Relaxed surfaces of Cu3As (I-43d)

Miller indices refer to the conventional cell with roughly a = 9.6 Å. A slab's termination, or an adsorbate's site, needn't be the most stable one. Unless it was free, the lattice is the bulk crystal's, which may come from another functional.

A (110) slab (16 As and 48 Cu atoms), relaxed in r2SCAN with the first 24 atoms held:
64
Lattice="8.2896 0 0 -2.7632 7.8155 0 0 0 27.1871" pbc="T T F"
Cu 7.094 0.055 11.316
As 5.341 1.692 11.448
Cu 1.832 4.933 11.463
As 1.196 2.477 11.901
As -0.185 6.385 11.901
Cu 3.214 1.025 12.34
As 3.96 5.6 12.355
Cu 5.712 3.963 12.487
Cu 0.851 0.189 12.91
Cu 7.359 2.038 12.925
Cu 2.949 3.41 13.253
Cu 0.186 4.35 13.349
Cu 4.04 7.487 13.838
Cu 4.995 1.963 13.934
Cu 2.232 5.663 14.262
Cu -0.105 6.727 14.277
Cu 4.595 4.752 14.7
Cu 2.658 1.418 14.847
As 6.723 3.646 14.832
As 0.555 0 15.286
As 4.7 0 15.286
Cu 6.803 1.418 15.724
As 2.578 3.646 15.739
Cu 0.451 4.752 15.871
Cu 1.327 3.185 7.374
As 1.238 7.614 7.801
As -0.768 4.097 7.941
As 3.339 4.176 8.047
Cu 1.871 0.903 8.11
Cu 5.423 5.102 8.424
As 5.291 7.463 8.613
Cu 3.913 1.996 8.78
Cu 1.357 5.354 8.774
Cu -0.252 1.967 8.881
Cu -0.78 6.393 8.886
Cu 5.9 0.609 9.102
Cu 6.04 3.07 9.63
Cu 1.824 3.01 9.729
Cu 3.461 6.066 9.785
Cu 1.202 7.432 10.297
Cu 1.295 0.49 10.472
Cu -0.36 4.318 10.504
Cu 4 3.788 10.609
Cu 5.92 5.915 10.843
Cu -1.923 5.599 16.344
Cu 5.001 3.08 16.578
Cu 4.191 6.962 16.683
Cu 0.031 7.246 16.715
Cu 1.08 1.657 16.89
Cu -0.961 3.331 17.402
Cu 4.993 0.769 17.458
Cu 3.644 4.764 17.557
Cu 1.371 3.811 18.085
Cu 1.938 6.28 18.306
Cu -2.002 7.258 18.301
Cu 7.359 1.111 18.414
Cu 3.34 2.401 18.407
As -0.254 5.522 18.574
Cu 5.766 4.859 18.763
Cu 2.991 0.111 19.077
As 5.587 2.586 19.14
As 4.119 6.503 19.246
As 1.239 1.751 19.387
Cu 5.323 0.359 19.813

A (100) slab (24 As and 72 Cu atoms), relaxed in r2SCAN:
96
Lattice="9.572 0 0 0 9.572 0 0 0 27.8995" pbc="T T F"
As 6.647 1.739 6.793
As 2.925 3.047 6.793
Cu 4.322 1.195 7.636
Cu 5.25 3.591 7.636
Cu 1.734 1.294 7.72
Cu 7.838 3.492 7.72
Cu 6.78 5.663 8.112
Cu 2.792 8.695 8.112
Cu 2.971 5.04 8.155
Cu 6.601 9.318 8.155
Cu 8.599 1.311 8.325
Cu 0.973 3.475 8.325
As 9.066 5.25 8.646
Cu 1.259 6.808 8.641
Cu 8.313 7.55 8.641
As 0.506 9.108 8.646
Cu 6.078 1.888 9.373
Cu 3.494 2.898 9.373
As 5.003 5.138 9.497
As 4.569 9.22 9.497
Cu 3.469 6.918 9.785
Cu 6.103 7.44 9.785
Cu 1.731 5.033 10.335
Cu 7.841 9.325 10.335
Cu 7.523 5.438 10.552
Cu 2.049 8.92 10.552
Cu 0.317 1.123 10.664
Cu 9.255 3.663 10.664
Cu 4.147 1.277 11.203
As 7.554 2.065 11.217
As 2.018 2.721 11.217
Cu 5.425 3.509 11.203
Cu 5.42 6.066 11.83
Cu 4.152 8.292 11.83
As 2.043 6.842 11.906
As 7.529 7.516 11.906
Cu 9.288 5.886 12.241
Cu 0.284 8.472 12.241
Cu 2.029 0.726 12.681
Cu 7.543 4.06 12.681
Cu 7.848 0.327 12.851
Cu 1.724 4.459 12.851
Cu 6.061 2.092 13.261
Cu 3.511 2.695 13.261
As 4.454 0.333 13.571
As 5.118 4.453 13.571
Cu 3.659 6.519 13.634
Cu 5.913 7.839 13.634
As 0.332 0.333 14.328
As 9.24 4.453 14.328
Cu 1.127 6.519 14.266
Cu 8.445 7.839 14.266
Cu 8.297 2.092 14.638
Cu 1.275 2.695 14.638
Cu 6.51 0.327 15.048
Cu 3.062 4.459 15.048
Cu 2.757 0.726 15.219
Cu 6.815 4.06 15.219
Cu 5.07 5.886 15.659
Cu 4.502 8.472 15.659
As 2.743 6.842 15.994
As 6.829 7.516 15.994
Cu 8.938 6.066 16.069
Cu 0.634 8.292 16.069
Cu 0.639 1.277 16.697
As 6.804 2.065 16.682
As 2.768 2.721 16.682
Cu 8.933 3.509 16.697
Cu 4.469 1.123 17.236
Cu 5.103 3.663 17.236
Cu 6.835 5.438 17.347
Cu 2.737 8.92 17.347
Cu 3.055 5.033 17.565
Cu 6.517 9.325 17.565
Cu 1.317 6.918 18.114
Cu 8.255 7.44 18.114
As 9.355 5.138 18.402
As 0.217 9.22 18.402
Cu 8.28 1.888 18.526
Cu 1.292 2.898 18.526
As 5.292 5.25 19.253
Cu 3.527 6.808 19.259
Cu 6.045 7.55 19.259
As 4.28 9.108 19.253
Cu 5.759 1.311 19.575
Cu 3.813 3.475 19.575
Cu 1.815 5.04 19.745
Cu 7.757 9.318 19.745
Cu 7.578 5.663 19.788
Cu 1.994 8.695 19.788
Cu 3.052 1.294 20.18
Cu 6.52 3.492 20.18
Cu 0.464 1.195 20.263
Cu 9.108 3.591 20.263
As 7.711 1.739 21.107
As 1.861 3.047 21.107
